Relaxed crystal structures

NaHoSe2 (R-3m), relaxed in r2SCAN+rVV10:
{"group": "R-3m", "cell": {"a": 4.083, "c": 20.581}, "sites": [["Na", "3a", 0, 0, 0], ["Ho", "3b", 0, 0, 0.5], ["Se", "6c", 0, 0, 0.2439]]}

NaScO2 (R-3m), relaxed in r2SCAN+rVV10:
{"group": "R-3m", "cell": {"a": 3.149, "c": 16.104}, "sites": [["Na", "3a", 0, 0, 0], ["Sc", "3b", 0, 0, 0.5], ["O", "6c", 0, 0, 0.2352]]}

NaAgF2 (R-3m), relaxed in r2SCAN+rVV10:
{"group": "R-3m", "cell": {"a": 3.213, "c": 17.49}, "sites": [["Na", "3a", 0, 0, 0], ["Ag", "3b", 0, 0, 0.5], ["F", "6c", 0, 0, 0.2601]]}

MgZnO2 (R-3m), relaxed in r2SCAN+rVV10:
{"group": "R-3m", "cell": {"a": 2.993, "c": 14.586}, "sites": [["Mg", "3a", 0, 0, 0], ["Zn", "3b", 0, 0, 0.5], ["O", "6c", 0, 0, 0.2523]]}

KGaO2 (R-3m), relaxed in r2SCAN+rVV10:
{"group": "R-3m", "cell": {"a": 3.035, "c": 17.942}, "sites": [["K", "3a", 0, 0, 0], ["Ga", "3b", 0, 0, 0.5], ["O", "6c", 0, 0, 0.2241]]}

LiInO2 (R-3m), relaxed in r2SCAN+rVV10:
{"group": "R-3m", "cell": {"a": 3.167, "c": 14.864}, "sites": [["Li", "3a", 0, 0, 0], ["In", "3b", 0, 0, 0.5], ["O", "6c", 0, 0, 0.2471]]}

LiInO2 (I41/amd), relaxed in r2SCAN+rVV10:
{"group": "I4_1/amd", "origin": 1, "cell": {"a": 4.323, "c": 9.195}, "sites": [["In", "4a", 0, 0, 0], ["Li", "4b", 0, 0, 0.5], ["O", "8e", 0, 0, 0.2366]]}

KAgF2 (R-3m), relaxed in r2SCAN:
{"group": "R-3m", "cell": {"a": 3.651, "c": 17.207}, "sites": [["K", "3a", 0, 0, 0], ["Ag", "3b", 0, 0, 0.5], ["F", "6c", 0, 0, 0.2439]]}

RbInO2 (R-3m), relaxed in r2SCAN+rVV10:
{"group": "R-3m", "cell": {"a": 3.332, "c": 19.101}, "sites": [["Rb", "3a", 0, 0, 0], ["In", "3b", 0, 0, 0.5], ["O", "6c", 0, 0, 0.2253]]}

LiInO2 (Pnma), relaxed in r2SCAN+rVV10:
{"group": "Pnma", "cell": {"a": 10.553, "b": 3.203, "c": 5.171}, "sites": [["Li", "4c", 0.9202, 0.25, 0.4042], ["In", "4c", 0.1371, 0.25, 1.0581], ["O", "4c", 0.7816, 0.25, 0.159], ["O", "4c", 0.979, 0.25, 0.7575]]}

LiInO2 (Fd-3m), relaxed in r2SCAN+rVV10:
{"group": "Fd-3m", "origin": 2, "cell": {"a": 8.869}, "sites": [["Li", "16c", 0, 0, 0], ["In", "16d", 0.5, 0.5, 0.5], ["O", "32e", 0.2539, 0.2539, 0.2539]]}
